Relaxed structures: P-3m1 SrMg2Bi2(0001) on F-43m GaAs(111)B

3 cells of SrMg2Bi2(0001) on 4 of GaAs(111)B, with [01-10] along [10-1]; the film is strained by −3.8% and −3.8% in the plane and +2.6% along its normal. The learned potential PET-MAD placed the film on the substrate, for up to three pairs of terminations. DFT then relaxed up to 6 Å on each side of the interface, with the rest of the substrate held and the rest of the film rigid, and the same atoms of each slab alone.

The strained slab of P-3m1 SrMg2Bi2(0001) alone (18 Bi, 18 Mg and 9 Sr atoms), relaxed in r2SCAN+rVV10:
45
Lattice="7.9899 0 0 -3.9949 6.9194 0 0 0 35.84" pbc="T T F"
Mg 0.659 1.161 6.846
Mg 4.653 3.469 6.845
Mg 0.66 5.775 6.846
Bi 3.323 1.16 7.587
Bi -0.672 3.467 7.58
Bi 3.323 5.773 7.58
Sr 5.99 1.16 9.76
Sr 1.993 3.469 9.762
Sr -2.001 5.772 9.76
Bi 0.661 1.164 11.846
Bi 4.656 3.47 11.846
Bi 0.661 5.777 11.846
Mg 3.325 1.164 12.876
Mg -0.67 3.47 12.876
Mg 3.325 5.777 12.876
Mg 0.66 1.161 14.822
Mg 4.655 3.468 14.822
Mg 0.66 5.774 14.822
Bi 3.324 1.163 15.851
Bi -0.671 3.469 15.851
Bi 3.324 5.776 15.851
Sr 5.988 1.163 17.923
Sr 1.993 3.47 17.923
Sr -2.002 5.776 17.923
Bi 0.661 1.164 19.995
Bi 4.656 3.47 19.995
Bi 0.661 5.777 19.995
Mg 3.325 1.164 21.025
Mg -0.67 3.47 21.025
Mg 3.325 5.777 21.025
Mg 0.66 1.161 22.971
Mg 4.655 3.468 22.971
Mg 0.66 5.774 22.971
Bi 3.324 1.163 24
Bi -0.671 3.469 24
Bi 3.324 5.776 24
Sr 5.99 1.164 26.086
Sr 1.995 3.471 26.086
Sr -2 5.777 26.086
Bi 0.659 1.164 28.262
Bi 4.654 3.47 28.262
Bi 0.659 5.777 28.262
Mg 3.32 1.166 28.995
Mg -0.675 3.472 28.995
Mg 3.32 5.779 28.995

The interface (28 As, 18 Bi, 28 Ga, 18 Mg and 9 Sr atoms), relaxed in r2SCAN+rVV10:
101
Lattice="7.9899 0 0 -3.9949 6.9194 0 0 0 60.48" pbc="T T F"
As -2.003 5.761 6.649
Ga -2.003 3.704 8.207
Ga -3.782 6.794 8.215
Ga -0.223 6.79 8.217
As 5.984 1.148 8.736
Ga 1.994 3.463 9.091
As 1.994 1.129 9.355
As -0.03 4.619 9.356
As 4.017 4.624 9.359
Ga 5.992 1.155 11.453
Ga 1.997 1.166 11.777
Ga 0.011 4.606 11.777
Ga 3.985 4.607 11.78
As 0 2.307 12.511
As 3.995 2.307 12.511
As -1.998 5.766 12.511
As 1.998 5.766 12.511
Ga 0 2.307 14.957
Ga 3.995 2.307 14.957
Ga -1.998 5.766 14.957
Ga 1.998 5.766 14.957
As 0 0 15.773
As 3.995 0 15.773
As -1.997 3.46 15.773
As 1.997 3.46 15.773
Ga 0 0 18.219
Ga 3.995 0 18.219
Ga -1.997 3.46 18.219
Ga 1.997 3.46 18.219
As 1.998 1.153 19.035
As 5.992 1.153 19.035
As 0 4.613 19.035
As 3.995 4.613 19.035
Ga 1.998 1.153 21.481
Ga 5.992 1.153 21.481
Ga 0 4.613 21.481
Ga 3.995 4.613 21.481
As 0 2.307 22.297
As 3.995 2.307 22.297
As -1.998 5.766 22.297
As 1.998 5.766 22.297
Ga 0.017 2.299 24.747
Ga 3.989 2.307 24.75
Ga -2.021 5.753 24.748
Ga 1.992 5.793 24.748
As -0.002 0.003 25.544
As -1.981 3.441 25.573
As 1.995 3.49 25.573
As -0.032 6.912 25.574
Ga 3.959 0.325 27.992
Ga 2.291 3.306 27.989
Ga 5.706 3.279 27.988
Ga 3.994 6.914 27.97
As 6.03 1.082 28.983
As 1.909 1.154 29.001
As 4.015 4.677 28.994
Mg 5.174 4.632 31.445
Mg 5.417 0.197 31.465
Mg 1.443 2.213 31.45
Bi -0.018 4.605 32.187
Bi 3.986 2.306 32.694
Bi 3.993 6.915 32.668
Sr -1.303 2.357 34.601
Sr 2.578 4.611 34.601
Sr -1.307 6.849 34.607
Bi 5.321 0.001 36.737
Bi 1.326 2.307 36.737
Bi 5.321 4.614 36.737
Mg 7.984 0 37.767
Mg 3.989 2.307 37.767
Mg -0.006 4.613 37.767
Mg 1.324 2.305 39.713
Mg 5.319 4.611 39.713
Mg 1.324 6.918 39.713
Bi 7.983 -0.001 40.742
Bi 3.988 2.306 40.742
Bi -0.007 4.612 40.742
Sr 2.657 0 42.814
Sr 6.652 2.306 42.814
Sr 2.657 4.613 42.814
Bi 5.321 0.001 44.886
Bi 1.326 2.307 44.886
Bi 5.321 4.614 44.886
Mg 7.984 0 45.916
Mg 3.989 2.307 45.916
Mg -0.006 4.613 45.916
Mg 1.324 2.305 47.862
Mg 5.319 4.611 47.862
Mg 1.324 6.918 47.862
Bi 7.983 -0.001 48.891
Bi 3.988 2.306 48.891
Bi -0.007 4.612 48.891
Sr 2.659 0.001 50.977
Sr 6.654 2.308 50.977
Sr 2.659 4.614 50.977
Bi 5.318 0 53.153
Bi 1.323 2.307 53.153
Bi 5.318 4.613 53.153
Mg 7.979 0.002 53.886
Mg 3.984 2.309 53.886
Mg -0.011 4.615 53.886
